Relaxed crystal structures

SrCa4(PO4)3F (P63), relaxed in r2SCAN:
{"group": "P6_3", "cell": {"a": 9.402, "c": 6.987}, "sites": [["Sr", "2b", "1/3", "2/3", -0.0023], ["Ca", "2b", "1/3", "2/3", 0.4977], ["Ca", "6c", 0.0071, 0.2476, 0.2475], ["P", "6c", 0.0278, 0.3927, 0.7497], ["O", "6c", 0.0752, 0.3247, 0.5756], ["O", "6c", 0.0956, 0.3517, 0.9293], ["O", "6c", 0.113, 0.5817, 0.7306], ["O", "6c", 0.1597, 0.6844, 0.2636], ["F", "2a", 0, 0, 0.2686]]}

RuTa2O7F (Cmmm), relaxed in r2SCAN:
{"group": "Cmmm", "cell": {"a": 6.441, "b": 10.538, "c": 3.794}, "sites": [["Ru", "2a", 0, 0, 0], ["Ta", "4i", 0, 0.3034, 0], ["O", "2d", 0, 0, 0.5], ["O", "4j", 0, 0.3201, 0.5], ["O", "8p", 0.1873, 0.1464, 0], ["F", "2b", 0.5, 0, 0]]}

Ba3ZrF10 (Cmcm), relaxed in r2SCAN:
{"group": "Cmcm", "cell": {"a": 10.989, "b": 13.303, "c": 6.093}, "sites": [["Ba", "4c", 0, 0.1116, 0.25], ["Ba", "8g", 0.2139, 0.3882, 0.25], ["Zr", "4c", 0, 0.6795, 0.25], ["F", "8e", 0.1386, 0, 0], ["F", "8f", 0, 0.3979, 0.0404], ["F", "8g", 0.1628, 0.5955, 0.25], ["F", "16h", 0.1171, 0.2313, 0.5399]]}
